Relaxed structures: R3m BaTiO3(11-20) on I-42m Ag2ZnSnS4(001)

4 cells of BaTiO3(11-20) on 3 of Ag2ZnSnS4(001), with [1-102] along [100]; the film is strained by +2.2% and −3.8% in the plane and +0.3% along its normal. The learned potential PET-MAD placed the film on the substrate, for up to three pairs of terminations. DFT then relaxed up to 6 Å on each side of the interface, with the rest of the substrate held and the rest of the film rigid, and the same atoms of each slab alone.

The interface (24 Ag, 28 Ba, 84 O, 48 S, 12 Sn, 28 Ti and 12 Zn atoms), relaxed in r2SCAN+rVV10:
236
Lattice="5.4507 0 0 0 16.352 0 0 0 57.6" pbc="T T F"
Ag 2.716 0.005 7.055
Ag 2.716 5.455 7.055
Ag 2.716 10.906 7.055
S 1.13 1.625 7.466
S 4.308 3.839 7.462
S 1.13 7.076 7.466
S 4.308 9.29 7.462
S 1.13 12.526 7.466
S 4.308 14.74 7.462
Sn 5.448 0.004 8.912
Zn 2.724 2.728 8.853
Sn 5.448 5.455 8.912
Zn 2.724 8.178 8.853
Sn 5.448 10.905 8.912
Zn 2.724 13.629 8.853
S 4.025 1.396 10.302
S 1.421 4.066 10.301
S 4.025 6.847 10.302
S 1.421 9.516 10.301
S 4.025 12.297 10.302
S 1.421 14.967 10.301
Ag 2.725 0 11.943
Ag 0 2.725 11.943
Ag 2.725 5.451 11.943
Ag 0 8.176 11.943
Ag 2.725 10.901 11.943
Ag 0 13.627 11.943
S 1.328 1.328 13.582
S 4.122 4.122 13.582
S 1.328 6.779 13.582
S 4.122 9.573 13.582
S 1.328 12.23 13.582
S 4.122 15.024 13.582
Zn 0 0 14.981
Sn 2.725 2.725 14.981
Zn 0 5.451 14.981
Sn 2.725 8.176 14.981
Zn 0 10.901 14.981
Sn 2.725 13.627 14.981
S 4.122 1.328 16.379
S 1.328 4.122 16.379
S 4.122 6.779 16.379
S 1.328 9.573 16.379
S 4.122 12.23 16.379
S 1.328 15.024 16.379
Ag 2.725 0 18.019
Ag 0 2.725 18.019
Ag 2.725 5.451 18.019
Ag 0 8.176 18.019
Ag 2.725 10.901 18.019
Ag 0 13.627 18.019
S 1.397 1.397 19.658
S 4.054 4.054 19.658
S 1.397 6.848 19.658
S 4.054 9.504 19.658
S 1.397 12.298 19.658
S 4.054 14.955 19.658
Sn 0 0 21.056
Zn 2.725 2.725 21.056
Sn 0 5.451 21.056
Zn 2.725 8.176 21.056
Sn 0 10.901 21.056
Zn 2.725 13.627 21.056
S 4.054 1.397 22.455
S 1.397 4.054 22.455
S 4.054 6.848 22.455
S 1.397 9.504 22.455
S 4.054 12.298 22.455
S 1.397 14.955 22.455
Ag 2.725 0 24.095
Ag 0 2.725 24.095
Ag 2.725 5.451 24.095
Ag 0 8.176 24.095
Ag 2.725 10.901 24.095
Ag 0 13.627 24.095
S 1.293 1.358 25.714
S 1.285 6.758 25.722
S 4.13 15.001 25.701
S 4.148 4.118 25.753
S 4.15 9.567 25.755
S 1.268 12.19 25.765
Zn 5.393 0.024 27.103
Sn 2.675 2.769 27.109
Sn 2.712 8.152 27.096
Sn 2.699 13.618 27.082
Zn 5.405 5.493 27.202
Zn 5.435 10.847 27.254
S 1.49 15.226 28.389
S 1.503 4.322 28.541
S 3.848 1.169 28.554
S 3.877 6.622 28.596
S 1.518 9.636 28.551
S 3.88 12.109 28.621
Ag 0.05 2.585 29.406
Ag 5.411 13.622 29.545
Ag 0.281 7.828 29.576
O 1.126 6.39 31.153
O 1.244 2.201 31.254
O 1.138 10.479 31.261
O 1.111 14.396 31.253
Ba 2.571 0.08 31.65
Ba 2.56 4.261 31.879
Ba 2.552 8.328 32.097
Ba 2.554 12.377 32.097
O 5.243 0.199 32.422
O 5.234 4.311 32.386
O 5.19 8.41 32.408
Ti 5.434 6.17 32.521
Ti 5.441 2.039 32.567
Ti 5.436 10.29 32.557
O 5.185 12.464 32.557
Ti 5.394 14.332 32.629
O 3.763 2.243 33.611
O 3.788 6.334 33.637
O 3.709 14.56 33.609
O 3.744 10.408 33.673
O 1.141 6.29 33.887
O 1.093 2.188 33.96
O 1.109 10.347 33.963
O 1.079 14.45 33.989
O 2.601 0.229 35.224
Ti 2.637 2.037 35.168
Ba 5.322 4.179 35.225
O 2.599 4.316 35.181
Ti 2.634 6.126 35.18
Ba 5.32 8.251 35.233
O 2.597 8.388 35.196
Ti 2.632 10.209 35.194
O 2.608 12.508 35.182
Ti 2.63 14.327 35.196
Ba 5.322 0.099 35.254
Ba 5.328 12.331 35.282
O 3.99 2.208 36.569
O 1.251 6.297 36.629
O 3.985 6.283 36.577
O 3.983 10.368 36.59
O 3.995 14.464 36.573
O 1.258 2.218 36.651
O 1.257 10.392 36.659
O 1.265 14.478 36.659
Ba 2.625 0.085 38.034
O 5.375 0.213 38.045
Ti 5.324 2.067 38.019
Ba 2.625 4.173 38.034
O 5.375 4.301 38.045
Ti 5.324 6.155 38.019
Ba 2.625 8.261 38.034
O 5.375 8.389 38.045
Ti 5.324 10.243 38.019
Ba 2.625 12.349 38.034
O 5.375 12.477 38.045
Ti 5.324 14.331 38.019
O 1.28 2.195 39.484
O 4.003 2.198 39.456
O 1.28 6.283 39.484
O 4.003 6.286 39.456
O 1.28 10.371 39.484
O 4.003 10.374 39.456
O 1.28 14.459 39.484
O 4.003 14.462 39.456
Ba 5.351 0.085 40.868
O 2.649 0.213 40.88
Ti 2.599 2.067 40.853
Ba 5.351 4.173 40.868
O 2.649 4.301 40.88
Ti 2.599 6.155 40.853
Ba 5.351 8.261 40.868
O 2.649 8.389 40.88
Ti 2.599 10.243 40.853
Ba 5.351 12.349 40.868
O 2.649 12.477 40.88
Ti 2.599 14.331 40.853
O 1.278 2.198 42.291
O 4.005 2.195 42.319
O 1.278 6.286 42.291
O 4.005 6.283 42.319
O 1.278 10.374 42.291
O 4.005 10.371 42.319
O 1.278 14.462 42.291
O 4.005 14.459 42.319
Ba 2.625 0.085 43.703
O 5.375 0.213 43.714
Ti 5.324 2.067 43.688
Ba 2.625 4.173 43.703
O 5.375 4.301 43.714
Ti 5.324 6.155 43.688
Ba 2.625 8.261 43.703
O 5.375 8.389 43.714
Ti 5.324 10.243 43.688
Ba 2.625 12.349 43.703
O 5.375 12.477 43.714
Ti 5.324 14.331 43.688
O 4.003 2.198 45.125
O 4.003 6.286 45.125
O 4.003 10.374 45.125
O 4.003 14.462 45.125
O 1.28 2.195 45.153
O 1.28 6.283 45.153
O 1.28 10.371 45.153
O 1.28 14.459 45.153
Ba 5.36 0.074 46.513
Ti 2.673 2.04 46.548
Ba 5.36 4.162 46.513
Ti 2.673 6.128 46.548
Ba 5.36 8.251 46.513
Ti 2.673 10.216 46.548
Ba 5.36 12.338 46.513
Ti 2.673 14.304 46.548
O 2.641 0.21 46.558
O 2.641 4.298 46.558
O 2.641 8.386 46.558
O 2.641 12.474 46.558
O 1.19 2.184 47.858
O 1.19 6.272 47.858
O 1.19 10.36 47.858
O 1.19 14.448 47.858
O 3.839 2.232 48.059
O 3.839 6.32 48.059
O 3.839 10.408 48.059
O 3.839 14.496 48.059
O 5.233 0.199 49.344
Ti 0.06 2.074 49.258
O 5.233 4.287 49.344
Ti 0.06 6.162 49.258
O 5.233 8.375 49.344
Ti 0.06 10.25 49.258
O 5.233 12.463 49.344
Ti 0.06 14.338 49.258
Ba 2.587 0.095 49.559
Ba 2.587 4.183 49.559
Ba 2.587 8.271 49.559
Ba 2.587 12.358 49.559
O 1.239 2.208 50.552
O 1.239 6.296 50.552
O 1.239 10.384 50.552
O 1.239 14.472 50.552

The strained slab of R3m BaTiO3(11-20) alone (28 Ba, 84 O and 28 Ti atoms), relaxed in r2SCAN+rVV10:
140
Lattice="5.4507 0 0 0 16.352 0 0 0 33.6" pbc="T T F"
O 1.207 2.21 7.136
O 1.205 6.298 7.135
O 1.207 10.386 7.136
O 1.205 14.474 7.135
Ba 2.538 0.112 8.108
Ba 2.538 4.201 8.11
Ba 2.538 8.289 8.108
Ba 2.538 12.377 8.109
O 5.193 0.204 8.341
O 5.193 4.291 8.341
O 5.193 8.38 8.341
O 5.193 12.467 8.341
Ti 0.014 2.097 8.415
Ti 0.013 6.184 8.415
Ti 0.014 10.273 8.415
Ti 0.013 14.36 8.415
O 3.78 2.234 9.601
O 3.78 6.322 9.601
O 3.78 10.41 9.601
O 3.78 14.498 9.6
O 1.127 2.192 9.832
O 1.127 6.28 9.831
O 1.127 10.368 9.832
O 1.127 14.456 9.831
Ba 5.313 0.089 11.149
O 2.584 0.22 11.105
Ti 2.632 2.05 11.116
Ba 5.313 4.177 11.149
O 2.584 4.308 11.105
Ti 2.632 6.138 11.116
Ba 5.313 8.265 11.148
O 2.584 8.396 11.105
Ti 2.632 10.226 11.116
Ba 5.313 12.353 11.149
O 2.584 12.484 11.105
Ti 2.632 14.314 11.116
O 3.972 2.199 12.505
O 3.972 6.287 12.505
O 3.972 10.376 12.505
O 3.972 14.463 12.505
O 1.241 2.216 12.562
O 1.241 6.303 12.562
O 1.241 10.392 12.562
O 1.241 14.479 12.561
Ti 5.313 2.068 13.94
Ti 5.313 6.157 13.94
Ti 5.313 10.245 13.94
Ti 5.313 14.332 13.94
Ba 2.614 0.087 13.955
O 5.364 0.214 13.966
Ba 2.614 4.175 13.955
O 5.364 4.303 13.966
Ba 2.614 8.263 13.955
O 5.364 8.39 13.966
Ba 2.614 12.351 13.955
O 5.364 12.479 13.966
O 1.268 2.197 15.405
O 3.992 2.2 15.377
O 1.268 6.285 15.405
O 3.992 6.288 15.377
O 1.268 10.373 15.405
O 3.992 10.376 15.377
O 1.268 14.461 15.405
O 3.992 14.464 15.377
Ba 5.339 0.087 16.789
O 2.638 0.214 16.801
Ti 2.588 2.068 16.774
Ba 5.339 4.175 16.789
O 2.638 4.303 16.801
Ti 2.588 6.157 16.774
Ba 5.339 8.263 16.789
O 2.638 8.39 16.801
Ti 2.588 10.245 16.774
Ba 5.339 12.351 16.789
O 2.638 12.479 16.801
Ti 2.588 14.332 16.774
O 1.267 2.2 18.212
O 3.994 2.197 18.24
O 1.267 6.288 18.212
O 3.994 6.285 18.24
O 1.267 10.376 18.212
O 3.994 10.373 18.24
O 1.267 14.464 18.212
O 3.994 14.461 18.24
Ba 2.614 0.087 19.624
O 5.364 0.214 19.636
Ti 5.313 2.068 19.609
Ba 2.614 4.175 19.624
O 5.364 4.303 19.636
Ti 5.313 6.157 19.609
Ba 2.614 8.263 19.624
O 5.364 8.39 19.636
Ti 5.313 10.245 19.609
Ba 2.614 12.351 19.624
O 5.364 12.479 19.636
Ti 5.313 14.332 19.609
O 3.992 2.2 21.046
O 3.992 6.288 21.046
O 3.992 10.376 21.046
O 3.992 14.464 21.046
O 1.268 2.197 21.074
O 1.268 6.285 21.074
O 1.268 10.373 21.074
O 1.268 14.461 21.074
Ba 5.349 0.076 22.434
Ba 5.349 4.164 22.434
Ba 5.349 8.252 22.434
Ba 5.349 12.34 22.434
O 2.63 0.212 22.479
Ti 2.662 2.042 22.469
O 2.63 4.3 22.479
Ti 2.662 6.13 22.469
O 2.63 8.388 22.479
Ti 2.662 10.218 22.469
O 2.63 12.476 22.479
Ti 2.662 14.306 22.469
O 1.179 2.186 23.779
O 1.179 6.274 23.779
O 1.179 10.362 23.779
O 1.179 14.45 23.779
O 3.828 2.233 23.98
O 3.828 6.321 23.98
O 3.828 10.409 23.98
O 3.828 14.497 23.98
Ti 0.049 2.076 25.179
Ti 0.049 6.164 25.179
Ti 0.049 10.252 25.179
Ti 0.049 14.34 25.179
O 5.221 0.2 25.266
O 5.221 4.288 25.266
O 5.221 8.377 25.266
O 5.221 12.464 25.266
Ba 2.576 0.096 25.48
Ba 2.576 4.184 25.48
Ba 2.576 8.272 25.48
Ba 2.576 12.36 25.48
O 1.228 2.209 26.473
O 1.228 6.297 26.473
O 1.228 10.385 26.473
O 1.228 14.473 26.473
